Relaxed structures: Cs3NbAl2C3

Films of Cs3NbAl2C3 with (10-10) faces were cut to different thicknesses. Each has the bulk's composition, and bare surfaces. Indices refer to the conventional cell of the ordered crystal (P-62m). On the hexagonal axes of the simpler crystal in which Al and Nb aren't told apart, (10-10) is of the type {11-20}. The in-plane lattice was held at the bulk's, and all atoms relaxed.

The (10-10) surface of Cs3NbAl2C3 (P-62m), 5.4 Å film, relaxed in PBE (GPAW):
9
Lattice="6.1818 0 0 0 6.2351 0 0 0 16.6238" pbc="T T F"
Cs 3.143 3.118 5.363
C 2.495 0 6.535
Al 0.653 0 6.925
Nb 3.415 0 8.312
C 5.48 0 8.312
Cs 0.16 3.118 8.312
Al 0.653 0 9.699
C 2.495 0 10.088
Cs 3.143 3.118 11.261

The (10-10) surface of Cs3NbAl2C3 (P-62m), 16.1 Å film, relaxed in PBE (GPAW) (doubtful: the cells may differ in a second way, such as a distortion that only some of them made, so their differences needn't come from the stated change):
27
Lattice="6.1818 0 0 0 6.2351 0 0 0 27.331" pbc="T T F"
Cs 5.25 3.118 2.283
Cs 2.075 3.118 5.787
C 1.795 0 6.765
Al 0.058 0 7.463
Nb 2.714 0 8.54
C 4.761 0 8.627
Cs 4.512 3.118 9.185
C 1.646 0 10.265
Al 5.839 0 10.317
Cs 1.164 3.118 11.451
Al 2.784 0 11.938
C 4.782 0 11.965
C 1.796 0 13.666
Nb 5.913 0 13.666
Cs 4.076 3.118 13.666
Al 2.784 0 15.393
C 4.782 0 15.366
Cs 1.164 3.118 15.88
Al 5.839 0 17.014
C 1.646 0 17.066
Cs 4.512 3.118 18.146
C 4.761 0 18.704
Nb 2.714 0 18.791
Al 0.058 0 19.868
C 1.795 0 20.566
Cs 2.075 3.118 21.544
Cs 5.25 3.118 25.048

The (10-10) surface of Cs3NbAl2C3 (P-62m), 21.4 Å film, relaxed in PBE (GPAW) (doubtful: the cells may differ in a second way, such as a distortion that only some of them made, so their differences needn't come from the stated change):
36
Lattice="6.1818 0 0 0 6.2351 0 0 0 32.6847" pbc="T T F"
Cs 1.808 3.118 1.801
C 2.308 0 3.546
Cs 4.778 3.118 3.87
Al 0.758 0 4.661
C 5.184 0 5.246
Nb 3.188 0 5.303
C 1.658 0 6.745
Cs 0.872 3.118 6.975
Al 5.834 0 7.079
Al 2.676 0 8.477
C 4.685 0 8.622
Cs 3.872 3.118 9.257
C 1.725 0 10.2
Nb 5.836 0 10.275
Cs 1.045 3.118 11.792
Al 2.803 0 11.89
C 4.802 0 12.015
C 1.712 0 13.576
Al 5.894 0 13.701
Cs 4.136 3.118 13.799
Nb 2.746 0 15.316
C 4.816 0 15.391
Cs 0.781 3.118 16.334
C 1.594 0 16.969
Al 5.767 0 17.114
Al 2.744 0 18.512
Cs 3.963 3.118 18.616
C 4.749 0 18.846
Nb 0.098 0 20.288
C 2.093 0 20.345
Al 3.848 0 20.93
Cs 1.687 3.118 21.721
C 5.399 0 22.045
Cs 4.899 3.118 23.79
Cs 1.803 3.118 27.392
Cs 4.893 3.118 30.884
